Relaxed structures from a DFT study of Cr on Ga's site in GaN (P63mc)

They can include metastable forms and reference structures, such as a clean host or a free molecule. Learned potentials proposed many of the starting structures, and made any amorphous part.

A periodic cell (CrGa149N150, charge +1, net moment 2 μB), relaxed in HSE06:
300
Lattice="15.9242 0 0 -7.9621 13.7908 0 0 0 15.534" pbc="T T T"
Ga 6.37 1.839 -0.001
Ga 9.553 1.839 -0.001
Ga 3.2 1.856 0.01
Ga 12.723 1.856 0.01
Ga -1.616 4.602 0.01
Ga 1.614 4.602 0.01
Ga 4.785 4.602 0
Ga 11.138 4.602 0
Ga -3.187 7.355 -0.001
Ga -0.001 7.357 0.002
Ga 3.186 7.355 -0.001
Ga -4.778 10.112 -0.001
Ga -1.592 10.114 -0.001
Ga 1.591 10.114 -0.001
Ga 4.777 10.112 -0.001
Ga 7.962 10.103 0
Ga -6.377 12.849 0.01
Ga 6.376 12.849 0.01
Ga -3.184 12.87 0.002
Ga -0.001 12.87 -0.001
Ga 3.182 12.87 0.002
N -0.001 1.839 1.861
N 3.186 1.84 1.952
N 6.368 1.839 1.95
N 9.555 1.839 1.95
N 12.737 1.84 1.952
N -1.595 4.597 1.952
N 1.594 4.597 1.952
N 4.777 4.597 1.951
N 7.961 4.597 1.951
N 11.146 4.597 1.951
N -3.185 7.354 1.95
N -0.001 7.354 1.952
N 3.184 7.354 1.95
N 6.369 7.355 1.951
N 9.554 7.355 1.951
N -4.778 10.114 1.95
N -1.593 10.113 1.951
N 1.592 10.113 1.951
N 4.777 10.113 1.95
N 7.961 10.113 1.951
N -6.371 12.869 1.952
N -3.186 12.872 1.952
N -0.001 12.871 1.951
N 3.185 12.872 1.952
N 6.37 12.869 1.952
Ga 1.609 0.91 2.581
Ga 4.784 0.916 2.592
Ga 7.961 0.918 2.588
Ga 11.139 0.917 2.592
Ga 14.314 0.91 2.581
Ga -0.001 3.697 2.581
Ga 3.191 3.681 2.596
Ga 6.371 3.678 2.589
Ga 9.552 3.678 2.589
Ga 12.732 3.681 2.596
Ga -1.594 6.443 2.592
Ga 1.593 6.443 2.592
Ga 4.778 6.437 2.589
Ga 7.961 6.436 2.588
Ga 11.145 6.437 2.589
Ga -3.185 9.194 2.588
Ga -0.001 9.196 2.589
Ga 3.184 9.194 2.588
Ga 6.368 9.192 2.589
Ga 9.555 9.192 2.589
Ga -4.772 11.947 2.592
Ga 4.771 11.947 2.592
Ga 7.962 11.944 2.596
Ga -1.591 11.951 2.589
Ga 1.59 11.951 2.589
N 1.586 0.923 4.525
N 4.775 0.919 4.541
N 7.961 0.919 4.54
N 11.148 0.919 4.541
N 14.337 0.923 4.525
N -0.001 3.67 4.525
N 3.184 3.677 4.542
N 6.369 3.677 4.541
N 9.554 3.677 4.541
N 12.739 3.677 4.542
N -1.592 6.434 4.541
N 1.591 6.434 4.541
N 4.776 6.435 4.541
N 7.962 6.435 4.54
N 11.147 6.435 4.541
N -3.186 9.193 4.54
N -0.001 9.193 4.541
N 3.184 9.193 4.54
N 6.369 9.194 4.541
N 9.554 9.194 4.541
N -4.779 11.953 4.541
N -1.593 11.952 4.541
N 1.592 11.952 4.541
N 4.777 11.953 4.541
N 7.962 11.952 4.542
Ga -0.001 1.839 5.18
Ga 3.185 1.839 5.176
Ga 6.37 1.839 5.178
Ga 9.553 1.839 5.178
Ga 12.738 1.839 5.176
Ga -1.594 4.597 5.176
Ga 1.593 4.597 5.176
Ga 4.779 4.598 5.179
Ga 7.961 4.597 5.177
Ga 11.144 4.598 5.179
Ga -3.186 7.355 5.178
Ga -0.001 7.356 5.179
Ga 3.185 7.355 5.178
Ga 6.369 7.355 5.177
Ga 9.553 7.355 5.177
Ga -4.778 10.112 5.178
Ga -1.593 10.113 5.178
Ga 1.592 10.113 5.178
Ga 4.777 10.112 5.178
Ga 7.961 10.11 5.179
Ga -6.37 12.87 5.176
Ga -3.184 12.87 5.179
Ga -0.001 12.871 5.178
Ga 3.183 12.87 5.179
Ga 6.369 12.87 5.176
N -0.001 1.839 7.129
N 3.182 1.838 7.128
N 6.369 1.838 7.131
N 9.554 1.838 7.131
N 12.741 1.838 7.128
N -1.592 4.595 7.128
N 1.59 4.595 7.128
N 4.776 4.596 7.131
N 7.961 4.597 7.13
N 11.147 4.596 7.131
N -3.185 7.354 7.131
N -0.001 7.354 7.131
N 3.184 7.354 7.131
N 6.369 7.355 7.13
N 9.554 7.355 7.13
N -4.778 10.114 7.131
N -1.593 10.113 7.13
N 1.592 10.113 7.13
N 4.777 10.114 7.131
N 7.961 10.114 7.131
N -6.371 12.873 7.128
N -3.186 12.871 7.131
N -0.001 12.871 7.13
N 3.185 12.871 7.131
N 6.369 12.873 7.128
Ga 1.593 0.918 7.765
Ga 4.777 0.919 7.765
Ga 7.961 0.919 7.766
Ga 11.146 0.919 7.765
Ga 14.33 0.918 7.765
Ga -0.001 3.679 7.765
Ga 3.184 3.677 7.765
Ga 6.37 3.677 7.766
Ga 9.553 3.677 7.766
Ga 12.739 3.677 7.765
Ga -1.593 6.436 7.765
Ga 1.592 6.436 7.765
Ga 4.777 6.436 7.766
Ga 7.961 6.435 7.765
Ga 11.146 6.436 7.766
Ga -3.185 9.194 7.766
Ga -0.001 9.194 7.765
Ga 3.184 9.194 7.766
Ga 6.369 9.193 7.766
Ga 9.554 9.193 7.766
Ga -4.777 11.951 7.765
Ga -1.592 11.951 7.765
Ga 1.591 11.951 7.765
Ga 4.776 11.951 7.765
Ga 7.961 11.952 7.765
N 1.593 0.919 9.721
N 4.775 0.92 9.721
N 7.961 0.919 9.72
N 11.148 0.92 9.721
N 14.33 0.919 9.721
N -0.001 3.678 9.721
N 3.183 3.677 9.721
N 6.369 3.677 9.719
N 9.554 3.677 9.719
N 12.74 3.677 9.721
N -1.593 6.434 9.721
N 1.592 6.434 9.721
N 4.776 6.435 9.719
N 7.961 6.436 9.719
N 11.147 6.436 9.719
N -3.185 9.194 9.72
N -0.001 9.193 9.719
N 3.184 9.194 9.72
N 6.369 9.194 9.719
N 9.554 9.194 9.719
N -4.779 11.953 9.721
N -1.593 11.952 9.719
N 1.592 11.952 9.719
N 4.778 11.952 9.721
N 7.961 11.953 9.721
Ga -0.001 1.839 10.339
Ga 3.186 1.839 10.352
Ga 6.37 1.839 10.353
Ga 9.553 1.839 10.353
Ga 12.737 1.839 10.352
Ga -1.594 4.598 10.352
Ga 1.593 4.598 10.352
Ga 4.779 4.598 10.352
Ga 7.961 4.597 10.353
Ga 11.144 4.598 10.352
Ga -3.186 7.355 10.353
Ga -0.001 7.356 10.353
Ga 3.185 7.355 10.353
Ga 6.37 7.355 10.353
Ga 9.553 7.355 10.353
Ga -4.778 10.112 10.353
Ga -1.593 10.113 10.353
Ga 1.592 10.113 10.353
Ga 4.776 10.112 10.353
Ga 7.961 10.111 10.352
Ga -6.37 12.869 10.352
Ga -3.184 12.871 10.353
Ga -0.001 12.871 10.353
Ga 3.183 12.871 10.353
Ga 6.368 12.869 10.352
N -0.001 1.839 12.302
N 3.18 1.838 12.316
N 6.368 1.838 12.309
N 9.555 1.838 12.309
N 12.743 1.838 12.316
N -1.59 4.594 12.316
N 1.589 4.594 12.316
N 4.776 4.596 12.308
N 7.961 4.597 12.307
N 11.147 4.596 12.308
N -3.184 7.354 12.309
N -0.001 7.354 12.308
N 3.183 7.354 12.309
N 6.369 7.355 12.307
N 9.554 7.355 12.307
N -4.778 10.115 12.309
N -1.593 10.113 12.308
N 1.592 10.113 12.308
N 4.777 10.115 12.309
N 7.961 10.114 12.308
N -6.372 12.875 12.316
N -3.186 12.871 12.308
N -0.001 12.871 12.308
N 3.185 12.871 12.308
N 6.37 12.875 12.316
Ga 1.589 0.921 12.919
Ga 4.779 0.917 12.94
Ga 7.961 0.918 12.941
Ga 11.144 0.917 12.94
Ga 14.334 0.921 12.919
Ga -0.001 3.674 12.919
Ga 3.189 3.68 12.941
Ga 6.37 3.678 12.941
Ga 9.552 3.678 12.941
Ga 12.734 3.68 12.941
Ga -1.592 6.439 12.94
Ga 1.591 6.439 12.94
Ga 4.778 6.437 12.941
Ga 7.961 6.435 12.942
Ga 11.145 6.437 12.941
Ga -3.185 9.194 12.941
Ga -0.001 9.195 12.942
Ga 3.183 9.194 12.941
Ga 6.369 9.192 12.941
Ga 9.554 9.192 12.941
Ga 7.962 11.946 12.941
Ga -4.775 11.951 12.94
Ga -1.592 11.951 12.942
Ga 1.591 11.951 12.942
Ga 4.773 11.951 12.94
N 4.764 0.919 14.897
N 7.961 0.918 14.896
N 11.159 0.919 14.897
N 1.534 0.952 14.921
N 14.389 0.952 14.921
N -0.001 3.611 14.921
N 3.186 3.678 14.896
N 6.369 3.676 14.896
N 9.554 3.676 14.896
N 12.737 3.678 14.896
N -1.587 6.424 14.897
N 1.586 6.424 14.897
N 4.775 6.436 14.896
N 7.962 6.436 14.896
N 11.148 6.436 14.896
N -3.185 9.194 14.896
N -0.001 9.191 14.896
N 3.184 9.194 14.896
N 6.368 9.195 14.896
N 9.555 9.195 14.896
N 7.961 11.95 14.896
N -4.784 11.963 14.897
N -1.595 11.953 14.896
N 1.594 11.953 14.896
N 4.783 11.963 14.897
Cr -0.001 1.839 15.512
Ga 7.961 4.597 15.532
Ga 6.37 7.355 15.532
Ga 9.553 7.355 15.532

A periodic cell (CrGa149N150, net moment 3 μB), relaxed in HSE06:
300
Lattice="15.9242 0 0 -7.9621 13.7908 0 0 0 15.534" pbc="T T T"
Ga 0 1.84 -0.001
Ga 3.185 1.84 -0.001
Ga 6.37 1.84 -0.002
Ga 9.553 1.838 -0.001
Ga 12.739 1.838 0
Ga -1.591 4.597 0
Ga 1.593 4.597 -0.001
Ga 0 7.355 -0.001
Ga 3.186 7.355 -0.002
Ga -1.595 10.113 -0.001
Ga 1.59 10.113 -0.001
Ga 4.776 10.114 -0.001
Ga -6.37 12.873 0
Ga -3.186 12.872 -0.001
Ga -0.002 12.871 -0.001
Ga 3.183 12.871 -0.001
Ga 6.368 12.872 0
N 7.962 4.6 1.95
N 6.372 7.355 1.95
N 9.555 7.356 1.949
N 0 1.839 1.953
N 3.185 1.84 1.952
N 6.369 1.84 1.952
N 9.553 1.839 1.952
N 12.738 1.838 1.953
N -1.592 4.597 1.953
N 1.593 4.597 1.952
N 4.778 4.598 1.952
N 11.146 4.598 1.951
N -3.187 7.354 1.951
N -0.001 7.355 1.952
N 3.185 7.355 1.952
N -4.779 10.113 1.951
N -1.595 10.113 1.952
N 1.591 10.113 1.952
N 4.776 10.113 1.952
N 7.962 10.113 1.951
N -6.37 12.873 1.953
N -3.186 12.872 1.952
N -0.002 12.871 1.952
N 3.183 12.871 1.952
N 6.368 12.872 1.953
Ga 1.592 0.92 2.588
Ga 4.777 0.92 2.587
Ga 7.961 0.919 2.587
Ga 11.146 0.919 2.587
Ga 14.331 0.92 2.588
Ga 0 3.678 2.588
Ga 3.185 3.678 2.588
Ga 6.37 3.679 2.586
Ga 9.554 3.678 2.585
Ga 12.739 3.677 2.586
Ga -1.593 6.436 2.587
Ga 1.592 6.436 2.587
Ga 4.778 6.437 2.586
Ga 7.964 6.437 2.589
Ga 11.146 6.436 2.589
Ga -3.187 9.193 2.587
Ga -0.002 9.194 2.588
Ga 3.183 9.194 2.587
Ga 6.369 9.194 2.585
Ga 9.554 9.193 2.588
Ga -4.778 11.952 2.587
Ga -1.594 11.951 2.588
Ga 1.591 11.952 2.588
Ga 4.776 11.952 2.587
Ga 7.961 11.953 2.586
N 1.592 0.92 4.541
N 4.777 0.92 4.541
N 7.961 0.918 4.541
N 11.146 0.919 4.54
N 14.331 0.92 4.54
N 0 3.678 4.541
N 3.186 3.679 4.541
N 6.371 3.679 4.54
N 9.553 3.677 4.539
N 12.74 3.677 4.539
N -1.594 6.435 4.541
N 1.592 6.436 4.541
N 4.778 6.437 4.54
N 7.965 6.438 4.545
N 11.145 6.435 4.544
N -3.188 9.193 4.542
N -0.003 9.193 4.541
N 3.183 9.194 4.541
N 6.368 9.194 4.539
N 9.553 9.193 4.544
N -4.779 11.952 4.541
N -1.595 11.951 4.541
N 1.59 11.951 4.541
N 4.775 11.952 4.54
N 7.961 11.954 4.539
Ga -0.001 1.839 5.177
Ga 3.185 1.84 5.177
Ga 6.369 1.84 5.176
Ga 9.553 1.837 5.176
Ga 12.738 1.838 5.175
Ga -1.593 4.596 5.177
Ga 1.593 4.597 5.177
Ga 4.778 4.598 5.176
Ga 7.963 4.597 5.176
Ga 11.147 4.593 5.174
Ga -3.185 7.354 5.178
Ga -0.001 7.355 5.176
Ga 3.185 7.355 5.176
Ga 6.37 7.357 5.176
Ga 9.557 7.357 5.187
Ga -4.779 10.114 5.178
Ga -1.595 10.112 5.177
Ga 1.59 10.113 5.177
Ga 4.775 10.114 5.176
Ga 7.958 10.116 5.174
Ga -6.371 12.872 5.176
Ga -3.186 12.872 5.176
Ga -0.002 12.87 5.177
Ga 3.183 12.871 5.176
Ga 6.368 12.872 5.175
N -0.001 1.839 7.13
N 3.185 1.84 7.13
N 6.37 1.84 7.129
N 9.553 1.836 7.129
N 12.738 1.835 7.127
N -1.593 4.595 7.13
N 1.593 4.597 7.13
N 4.779 4.599 7.13
N 7.964 4.597 7.131
N 11.148 4.587 7.125
N -3.184 7.352 7.132
N 0 7.354 7.13
N 3.185 7.355 7.13
N 6.371 7.358 7.131
N -4.78 10.116 7.132
N -1.598 10.111 7.131
N 1.588 10.112 7.13
N 4.773 10.114 7.129
N 7.953 10.12 7.125
N -6.372 12.873 7.13
N -3.186 12.873 7.13
N -0.004 12.869 7.13
N 3.181 12.87 7.129
N 6.365 12.873 7.127
N 9.561 7.36 7.151
Ga 1.592 0.921 7.766
Ga 4.777 0.921 7.765
Ga 7.96 0.917 7.765
Ga 11.146 0.917 7.765
Ga 14.331 0.919 7.765
Ga 0.001 3.677 7.766
Ga 3.186 3.679 7.766
Ga 6.371 3.678 7.766
Ga 9.556 3.673 7.766
Ga 12.742 3.671 7.767
Ga -1.59 6.433 7.766
Ga 1.593 6.436 7.765
Ga 4.778 6.437 7.766
Ga 7.96 6.435 7.763
Ga 11.159 6.418 7.769
Ga -3.19 9.191 7.768
Ga -0.004 9.192 7.766
Ga 3.182 9.194 7.765
Ga 6.366 9.198 7.766
Ga 9.545 9.214 7.769
Ga -4.779 11.956 7.766
Ga -1.596 11.951 7.766
Ga 1.589 11.951 7.765
Ga 4.774 11.953 7.765
Ga 7.957 11.958 7.767
N 1.594 0.925 9.719
N 4.779 0.923 9.719
N 7.959 0.915 9.719
N 11.145 0.915 9.719
N 14.333 0.921 9.718
N 0.005 3.678 9.719
N 3.189 3.681 9.719
N 6.375 3.68 9.719
N 9.557 3.666 9.718
N 12.753 3.655 9.718
N -1.583 6.431 9.719
N 1.596 6.436 9.719
N 4.781 6.44 9.719
N 7.967 6.439 9.723
N 11.185 6.369 9.723
N -3.199 9.187 9.722
N -0.006 9.192 9.719
N 3.179 9.194 9.719
N 6.36 9.203 9.718
N 9.515 9.261 9.723
N -1.598 11.948 9.719
N 1.587 11.95 9.719
N -4.777 11.963 9.719
N 4.772 11.954 9.719
N 7.949 11.977 9.718
Cr 9.579 7.37 10.307
Ga 0 1.84 10.354
Ga 3.186 1.842 10.355
Ga 6.371 1.841 10.355
Ga 9.552 1.831 10.355
Ga 12.742 1.828 10.357
Ga -1.59 4.591 10.354
Ga 1.596 4.598 10.355
Ga 4.782 4.6 10.354
Ga 7.973 4.596 10.354
Ga 11.16 4.561 10.361
Ga -3.176 7.342 10.358
Ga 0.004 7.354 10.356
Ga 3.187 7.356 10.355
Ga 6.374 7.366 10.354
Ga -4.785 10.128 10.357
Ga -1.601 10.109 10.355
Ga 1.586 10.112 10.355
Ga 4.768 10.116 10.355
Ga 7.937 10.143 10.361
Ga -6.374 12.877 10.354
Ga -3.185 12.876 10.356
Ga -0.005 12.868 10.355
Ga 3.179 12.869 10.355
Ga 6.361 12.88 10.357
N 0 1.839 12.308
N 3.186 1.841 12.308
N 6.37 1.841 12.308
N 9.553 1.835 12.309
N 12.739 1.835 12.311
N -1.591 4.595 12.308
N 1.594 4.598 12.308
N 4.78 4.599 12.308
N 7.966 4.597 12.306
N 11.151 4.585 12.312
N -3.181 7.353 12.309
N 0.001 7.354 12.309
N 3.186 7.356 12.308
N 6.371 7.359 12.306
N 9.565 7.362 12.27
N -4.778 10.119 12.309
N -1.596 10.112 12.308
N 1.589 10.112 12.308
N 4.773 10.115 12.309
N 7.953 10.123 12.312
N -6.371 12.874 12.308
N -3.185 12.874 12.309
N -0.003 12.87 12.308
N 3.181 12.87 12.309
N 6.365 12.874 12.311
Ga 1.593 0.922 12.944
Ga 4.778 0.922 12.944
Ga 7.961 0.918 12.944
Ga 11.146 0.917 12.945
Ga 14.332 0.92 12.946
Ga 0.002 3.678 12.944
Ga 3.187 3.679 12.943
Ga 6.372 3.68 12.943
Ga 9.555 3.674 12.945
Ga 12.743 3.673 12.948
Ga -1.59 6.433 12.945
Ga 1.594 6.436 12.944
Ga 4.78 6.438 12.943
Ga 7.97 6.441 12.926
Ga 11.148 6.429 12.931
Ga -3.188 9.193 12.943
Ga -0.003 9.193 12.944
Ga 3.182 9.194 12.944
Ga 6.366 9.197 12.945
Ga 9.549 9.199 12.93
Ga -4.779 11.956 12.945
Ga -1.595 11.951 12.944
Ga 1.589 11.951 12.944
Ga 4.774 11.953 12.945
Ga 7.959 11.959 12.948
N 1.593 0.921 14.897
N 4.777 0.921 14.898
N 7.961 0.919 14.897
N 11.146 0.919 14.898
N 14.332 0.92 14.899
N 0.001 3.678 14.897
N 3.186 3.679 14.897
N 6.371 3.679 14.896
N 9.554 3.677 14.898
N 12.741 3.677 14.9
N -1.592 6.435 14.898
N 1.593 6.436 14.898
N 4.779 6.437 14.896
N 7.966 6.439 14.885
N 11.145 6.435 14.888
N -3.187 9.193 14.896
N -0.002 9.194 14.897
N 3.183 9.194 14.897
N 6.368 9.195 14.898
N 9.553 9.193 14.888
N -4.778 11.953 14.898
N -1.594 11.951 14.897
N 1.59 11.951 14.897
N 4.776 11.952 14.898
N 7.961 11.955 14.9
Ga 4.778 4.598 15.532
Ga 7.963 4.601 15.529
Ga 11.147 4.598 15.53
Ga -3.187 7.354 15.53
Ga 6.373 7.355 15.529
Ga 9.555 7.356 15.528
Ga -4.78 10.113 15.53
Ga 7.962 10.114 15.53

A periodic cell (CrGa149N150, charge -1, net moment 4 μB), relaxed in HSE06:
300
Lattice="15.9242 0 0 -7.9621 13.7908 0 0 0 15.534" pbc="T T T"
Cr -0.002 1.839 -0.001
Ga 6.376 1.84 0.001
Ga 9.547 1.84 0.001
Ga 7.961 4.598 -0.001
Ga -3.189 7.36 0.001
Ga 3.188 7.36 0.001
Ga 6.37 7.354 -0.001
Ga 9.553 7.354 -0.001
Ga -4.775 10.107 0.001
Ga 4.774 10.107 0.001
N -0.001 1.839 2.017
N 3.191 1.839 1.954
N 6.372 1.84 1.956
N 9.55 1.84 1.956
N 12.731 1.839 1.955
N -1.597 4.603 1.955
N 1.595 4.603 1.955
N 4.778 4.598 1.953
N 7.961 4.598 1.954
N 11.145 4.598 1.953
N -3.188 7.357 1.956
N -0.001 7.356 1.952
N 3.187 7.357 1.956
N 6.37 7.354 1.954
N 9.553 7.354 1.954
N -4.777 10.11 1.956
N -1.593 10.113 1.953
N 1.592 10.113 1.953
N 4.776 10.109 1.956
N 7.961 10.111 1.953
N -6.367 12.865 1.954
N -3.184 12.87 1.952
N -0.001 12.871 1.953
N 3.183 12.87 1.952
N 6.365 12.865 1.955
Ga 1.585 0.923 2.58
Ga 4.775 0.92 2.585
Ga 7.961 0.919 2.589
Ga 11.148 0.92 2.585
Ga 14.337 0.923 2.581
Ga -0.001 3.67 2.58
Ga 3.18 3.675 2.582
Ga 6.368 3.678 2.587
Ga 9.555 3.678 2.587
Ga 12.743 3.675 2.582
Ga -1.593 6.434 2.585
Ga 1.592 6.434 2.585
Ga 4.776 6.435 2.587
Ga 7.961 6.436 2.588
Ga 11.147 6.435 2.587
Ga -3.186 9.194 2.589
Ga -0.001 9.192 2.585
Ga 3.184 9.193 2.589
Ga 6.37 9.194 2.587
Ga 9.553 9.194 2.587
Ga -4.78 11.953 2.585
Ga -1.594 11.952 2.585
Ga 1.593 11.952 2.585
Ga 4.778 11.953 2.585
Ga 7.961 11.957 2.582
N 1.599 0.915 4.548
N 4.779 0.919 4.542
N 7.961 0.918 4.543
N 11.143 0.918 4.542
N 14.324 0.915 4.549
N -0.001 3.685 4.548
N 3.185 3.678 4.542
N 6.37 3.678 4.542
N 9.553 3.678 4.542
N 12.738 3.678 4.542
N -1.594 6.438 4.542
N 1.593 6.438 4.542
N 4.777 6.436 4.542
N 7.961 6.436 4.543
N 11.146 6.436 4.542
N -3.185 9.194 4.543
N -0.001 9.195 4.541
N 3.184 9.194 4.543
N 6.369 9.193 4.542
N 9.554 9.193 4.542
N -4.776 11.95 4.542
N 4.775 11.95 4.542
N -1.592 11.951 4.541
N 1.591 11.951 4.541
N 7.961 11.951 4.542
Ga -0.001 1.839 5.162
Ga 3.184 1.837 5.175
Ga 6.369 1.838 5.176
Ga 9.554 1.838 5.176
Ga 12.739 1.837 5.175
Ga -1.592 4.597 5.175
Ga 1.59 4.597 5.175
Ga 4.775 4.596 5.175
Ga 7.961 4.597 5.177
Ga 11.148 4.596 5.175
Ga -3.185 7.355 5.176
Ga -0.001 7.355 5.175
Ga 3.184 7.355 5.176
Ga 6.369 7.355 5.177
Ga 9.554 7.355 5.177
Ga -4.778 10.113 5.176
Ga -1.593 10.113 5.176
Ga 1.591 10.113 5.176
Ga 4.776 10.113 5.176
Ga 7.961 10.115 5.175
Ga -6.369 12.872 5.175
Ga -3.186 12.871 5.175
Ga -0.001 12.871 5.176
Ga 3.184 12.871 5.175
Ga 6.368 12.872 5.175
N -0.001 1.839 7.124
N 3.186 1.839 7.131
N 6.37 1.839 7.13
N 9.553 1.839 7.13
N 12.737 1.839 7.131
N -1.594 4.598 7.131
N 1.592 4.598 7.131
N 4.778 4.598 7.128
N 7.961 4.597 7.13
N 11.145 4.598 7.128
N -3.186 7.355 7.13
N -0.001 7.356 7.129
N 3.185 7.355 7.13
N 6.369 7.355 7.13
N 9.554 7.355 7.13
N -4.778 10.112 7.13
N -1.593 10.113 7.131
N 1.591 10.113 7.131
N 4.777 10.112 7.13
N 7.961 10.111 7.128
N -6.37 12.87 7.131
N -3.184 12.871 7.129
N -0.001 12.871 7.131
N 3.183 12.871 7.129
N 6.368 12.87 7.131
Ga 1.589 0.921 7.764
Ga 4.776 0.919 7.765
Ga 7.961 0.919 7.766
Ga 11.147 0.919 7.765
Ga 14.334 0.921 7.764
Ga -0.001 3.674 7.764
Ga 3.185 3.678 7.763
Ga 6.369 3.677 7.766
Ga 9.554 3.677 7.766
Ga 12.738 3.678 7.763
Ga -1.593 6.435 7.765
Ga 1.591 6.435 7.765
Ga 4.776 6.435 7.766
Ga 7.961 6.436 7.766
Ga 11.146 6.435 7.766
Ga -3.186 9.194 7.766
Ga -0.001 9.193 7.767
Ga 3.184 9.194 7.766
Ga 6.369 9.194 7.766
Ga 9.554 9.194 7.766
Ga -4.778 11.952 7.765
Ga -1.593 11.952 7.767
Ga 1.592 11.952 7.767
Ga 4.776 11.952 7.765
Ga 7.961 11.951 7.763
N 1.59 0.92 9.718
N 4.779 0.918 9.715
N 7.961 0.919 9.718
N 11.144 0.918 9.716
N 14.333 0.92 9.718
N -0.001 3.675 9.718
N 3.187 3.679 9.713
N 6.369 3.678 9.718
N 9.553 3.678 9.718
N 12.736 3.679 9.713
N -1.593 6.438 9.716
N 1.592 6.438 9.715
N 4.777 6.436 9.718
N 7.961 6.436 9.719
N 11.146 6.436 9.718
N -3.185 9.194 9.718
N -0.001 9.194 9.72
N 3.184 9.194 9.718
N 6.369 9.193 9.718
N 9.554 9.193 9.718
N 7.961 11.949 9.713
N -4.776 11.951 9.715
N -1.593 11.952 9.72
N 1.592 11.952 9.72
N 4.774 11.951 9.716
Ga -0.001 1.839 10.374
Ga 3.185 1.84 10.352
Ga 6.368 1.838 10.356
Ga 9.555 1.838 10.356
Ga 12.738 1.84 10.352
Ga -1.594 4.597 10.352
Ga 1.593 4.597 10.352
Ga 4.776 4.596 10.356
Ga 7.961 4.596 10.356
Ga 11.147 4.596 10.356
Ga -3.185 7.355 10.356
Ga -0.001 7.353 10.358
Ga 3.184 7.355 10.356
Ga 6.369 7.355 10.356
Ga 9.554 7.355 10.356
Ga -4.778 10.114 10.356
Ga -1.593 10.113 10.357
Ga 1.592 10.113 10.357
Ga 4.777 10.114 10.356
Ga 7.961 10.114 10.356
Ga -6.371 12.87 10.352
Ga -3.187 12.872 10.358
Ga -0.001 12.871 10.357
Ga 3.185 12.872 10.358
Ga 6.37 12.87 10.352
N -0.001 1.839 12.331
N 3.194 1.843 12.294
N 6.371 1.84 12.306
N 9.552 1.84 12.306
N 12.729 1.843 12.295
N -1.602 4.603 12.295
N 1.601 4.603 12.295
N 4.779 4.598 12.307
N 7.961 4.597 12.308
N 11.144 4.598 12.307
N -3.187 7.356 12.306
N -0.001 7.354 12.309
N 3.186 7.356 12.306
N 6.37 7.355 12.308
N 9.553 7.355 12.308
N -4.778 10.111 12.306
N -1.593 10.113 12.309
N 1.592 10.113 12.309
N 4.776 10.111 12.306
N 7.961 10.11 12.307
N -6.369 12.86 12.294
N -3.186 12.871 12.309
N -0.001 12.871 12.309
N 3.185 12.871 12.309
N 6.368 12.861 12.295
Ga 4.776 0.922 12.95
Ga 7.962 0.92 12.946
Ga 3.182 3.676 12.944
Ga 6.369 3.677 12.945
Ga 9.554 3.677 12.945
Ga 12.741 3.676 12.945
Ga 4.776 6.435 12.945
Ga 7.961 6.436 12.944
Ga 11.147 6.435 12.945
Ga -3.186 9.193 12.946
Ga -0.001 9.192 12.947
Ga 3.185 9.193 12.946
Ga 6.369 9.194 12.945
Ga 9.554 9.194 12.945
Ga -1.594 11.953 12.947
Ga 1.593 11.953 12.947
Ga 7.961 11.954 12.944
Ga 1.611 0.908 12.955
Ga 11.147 0.922 12.95
Ga 14.313 0.908 12.955
Ga 0 3.699 12.955
Ga -1.595 6.434 12.95
Ga 1.594 6.434 12.95
Ga -4.78 11.951 12.95
Ga 4.779 11.951 12.95
N 14.211 0.85 14.863
N 1.712 0.85 14.862
N 4.806 0.92 14.898
N 7.962 0.919 14.898
N 11.117 0.92 14.898
N 3.191 3.681 14.895
N 6.372 3.68 14.898
N 9.551 3.68 14.898
N 12.732 3.681 14.895
N 0 3.816 14.862
N 4.781 6.437 14.898
N 7.961 6.436 14.897
N 11.142 6.437 14.898
N -1.608 6.46 14.898
N 1.607 6.461 14.898
N -3.185 9.194 14.898
N -0.001 9.196 14.898
N 3.184 9.194 14.898
N 6.37 9.19 14.898
N 9.553 9.19 14.898
N -4.764 11.926 14.898
N 4.763 11.926 14.898
N 7.962 11.944 14.895
N -1.59 11.95 14.898
N 1.589 11.95 14.898
Ga 3.189 1.831 15.527
Ga 12.735 1.831 15.527
Ga -1.589 4.604 15.527
Ga 1.588 4.604 15.527
Ga 4.775 4.596 15.531
Ga 11.148 4.596 15.532
Ga -0.001 7.351 15.528
Ga -1.594 10.113 15.532
Ga 1.592 10.113 15.532
Ga 7.962 10.116 15.532
Ga -6.362 12.871 15.527
Ga -3.188 12.873 15.528
Ga -0.001 12.872 15.532
Ga 3.187 12.873 15.528
Ga 6.361 12.871 15.527
